Relaxed structures from a DFT study of the aqueous cleavage of the Si-N bond of SiF3-NHSiH3 (a cluster model of silicon nitride) by HF with acetic acid; 3 further explicit waters, its parts already together

They can include metastable forms and fragments. Learned potentials proposed many of the starting structures.

The reactants' complex (2 C, 4 F, 15 H, 1 N, 5 O and 2 Si atoms, singlet), relaxed in B3LYP-D4 in a continuum of water:
29
pbc="F F F"
F 2.826 0.048 -0.789
Si 2.139 1.02 0.269
F 1.313 2.121 -0.527
F 3.369 1.829 0.891
N 1.202 0.192 1.363
Si 1.429 -1.362 2.133
F -1.256 1.434 2.323
C 1.052 -2.39 -2.175
C 0.037 -1.462 -1.576
O -0.627 -1.986 -0.566
O -0.153 -0.317 -1.988
O -2.418 -0.497 0.606
O -2.173 1.397 -1.399
O -1.573 3.049 0.595
H 0.386 0.711 1.721
H 2.227 -2.214 1.223
H 0.099 -1.951 2.396
H 2.155 -1.229 3.421
H -1.384 2.169 1.583
H 1.758 -2.709 -1.393
H 1.591 -1.897 -2.992
H 0.544 -3.293 -2.548
H -1.298 -1.348 -0.139
H -2.026 0.018 1.339
H -2.613 0.183 -0.075
H -2.654 1.646 -2.203
H -1.432 0.803 -1.678
H -1.775 2.513 -0.225
H -0.745 3.521 0.409

The products' complex (2 C, 4 F, 15 H, 1 N, 5 O and 2 Si atoms, singlet), relaxed in B3LYP-D4 in a continuum of water:
29
pbc="F F F"
F -0.374 -1.96 1.205
Si -0.509 -2.302 -0.396
F -0.562 -3.877 -0.821
F 1.206 -2.376 -0.461
N 2.327 -0.579 1.409
Si 1.61 -0.596 3.092
F -2.181 -2.264 -0.262
C -3.408 2.582 -0.336
C -2.286 1.588 -0.419
O -2.358 0.793 -1.471
O -1.38 1.512 0.41
O -0.552 -1.096 -1.532
O 1.698 0.088 -2.519
O 1.37 1.497 -0.12
H 0.4 1.458 0.029
H 2.561 0.181 3.911
H 1.536 -2.004 3.518
H 0.299 0.066 3
H 2.519 -0.425 -2.59
H -3.421 3.194 -1.251
H -4.368 2.045 -0.288
H -3.292 3.224 0.545
H 3.355 -0.587 1.415
H -1.627 0.093 -1.471
H 0.305 -0.762 -1.891
H 1.586 0.514 -3.384
H 2.023 -1.383 0.827
H 1.504 1.098 -1.007
H 2.021 0.279 0.858

An intermediate (2 C, 4 F, 15 H, 1 N, 5 O and 2 Si atoms, singlet), relaxed in B3LYP-D4 in a continuum of water:
29
pbc="F F F"
F -3.182 -0.033 0.52
Si -2.07 1.206 0.764
F -2.64 1.494 2.314
F -0.795 2.292 0.96
N -1.401 0.838 -1.041
Si -0.216 1.98 -1.776
F -3.073 2.371 0.088
C 3.925 0.26 0.416
C 2.504 -0.211 0.367
O 2.222 -0.946 -0.687
O 1.672 0.083 1.228
O -0.918 -0.085 1.436
O -1.471 -2.688 1.204
O -0.206 -1.833 -1.082
H -2.234 0.797 -1.641
H -0.78 3.341 -1.731
H -0.043 1.554 -3.185
H 1.066 1.872 -1.062
H -1.031 -3.28 1.835
H 4.148 0.712 1.39
H 4.067 1.012 -0.377
H 4.611 -0.574 0.207
H 1.259 -1.256 -0.735
H 0.075 -0.034 1.286
H -1.195 -1.04 1.397
H -2.4 -2.971 1.181
H -1.015 -0.125 -1.084
H -0.653 -2.309 -0.345
H -0.229 -2.426 -1.849

An intermediate (2 C, 4 F, 15 H, 1 N, 5 O and 2 Si atoms, singlet), relaxed in B3LYP-D4 in a continuum of water:
29
pbc="F F F"
F -0.377 -2.104 -0.805
Si 0.73 -0.855 -1.286
F 0.83 -0.4 0.284
F -0.535 -0.131 -2.074
N 1.737 -2.036 -2.005
Si 1.525 -3.756 -2.045
F 1.731 0.425 -1.741
C 1.862 2.646 2.47
C 0.543 2.316 1.844
O -0.329 1.668 2.429
O 0.412 2.764 0.612
O -2.307 -1.698 1.025
O -1.73 2.019 -0.862
O -2.481 0.817 1.307
H 2.579 -1.683 -2.457
H 0.299 -4.174 -2.771
H 1.48 -4.366 -0.692
H 2.7 -4.313 -2.765
H -0.436 2.493 0.16
H 2.146 3.684 2.246
H 1.827 2.476 3.553
H 2.625 1.987 2.023
H -1.642 1.134 1.799
H -3.133 -2.087 0.697
H -1.629 -1.893 0.338
H -1.394 1.361 -1.504
H -2.232 2.679 -1.366
H -2.377 1.241 0.398
H -2.421 -0.213 1.186

An intermediate (2 C, 4 F, 15 H, 1 N, 5 O and 2 Si atoms, singlet), relaxed in B3LYP-D4 in a continuum of water:
29
pbc="F F F"
F 1.712 -1.234 -1.345
Si 1.343 -1.685 0.167
F 1.711 -3.2 0.617
F 2.766 -1.093 0.767
N -0.337 -2.356 -0.507
Si -1.606 -2.861 0.687
F 0.47 -0.734 1.155
C 2.047 2.401 2.034
C 1.149 2.315 0.835
O -0.052 2.584 0.872
O 1.759 1.909 -0.26
O 0.374 1.67 -2.444
O -1.532 -0.192 -1.911
O -2.382 1.269 0.169
H -0.135 -3.132 -1.151
H -2.485 -3.831 0.001
H -0.927 -3.478 1.842
H -2.343 -1.643 1.069
H -1.952 0.311 -1.161
H 3.014 2.85 1.765
H 1.564 2.971 2.836
H 2.245 1.376 2.389
H -0.34 0.991 -2.335
H -0.087 2.487 -2.689
H 1.138 1.842 -1.065
H -2.237 -0.357 -2.556
H -0.76 -1.613 -1.112
H -2.574 0.701 0.93
H -1.545 1.731 0.401

An intermediate (2 C, 4 F, 15 H, 1 N, 5 O and 2 Si atoms, singlet), relaxed in B3LYP-D4 in a continuum of water:
29
pbc="F F F"
F -1.514 0.221 -3.353
Si -1.105 -0.598 -1.933
F 0.332 0.328 -1.799
F -0.31 -1.806 -2.789
N -2.028 0.862 -0.967
Si -1.188 2.454 -0.806
F -2.574 -1.436 -1.934
C 0.676 0.774 3.844
C 0.701 -0.045 2.59
O -0.434 -0.033 1.925
O 1.702 -0.664 2.217
O -0.682 -1.343 -0.361
O 1.702 -2.079 0.053
O 2.848 -0.682 -1.778
H -2.924 1 -1.448
H -0.034 2.296 0.095
H -0.812 2.919 -2.153
H -2.17 3.388 -0.207
H 1.789 -1.544 0.915
H 0.542 1.833 3.571
H 1.609 0.65 4.405
H -0.187 0.482 4.461
H -0.43 -0.554 1.06
H 0.717 -1.883 -0.208
H -1.297 -2.058 -0.133
H 2.263 -1.6 -0.658
H -2.291 0.519 -0.035
H 2.003 -0.231 -1.994
H 3.094 -1.171 -2.579
